Relaxed crystal structures

CuVO2 (R-3m), relaxed in r2SCAN:
{"group": "R-3m", "cell": {"a": 2.931, "c": 17.509}, "sites": [["Cu", "3a", 0, 0, 0], ["V", "3b", 0, 0, 0.5], ["O", "6c", 0, 0, 0.1051]]}

CuCdVO4 (Cmcm), relaxed in r2SCANh:
{"group": "Cmcm", "cell": {"a": 5.96, "b": 9, "c": 6.492}, "sites": [["Cu", "4c", 0, 0.3065, 0.25], ["Cd", "4a", 0, 0, 0], ["V", "4c", 0, 0.6354, 0.25], ["O", "8f", 0, 0.2576, 0.5344], ["O", "8g", 0.2335, 0.5201, 0.25]]}

RbCuO (I4/mmm), relaxed in r2SCAN:
{"group": "I4/mmm", "cell": {"a": 9.477, "c": 5.822}, "sites": [["Rb", "8i", 0.3047, 0, 0], ["Cu", "8h", 0.3645, 0.3645, 0], ["O", "8j", 0.2286, 0.5, 0]]}
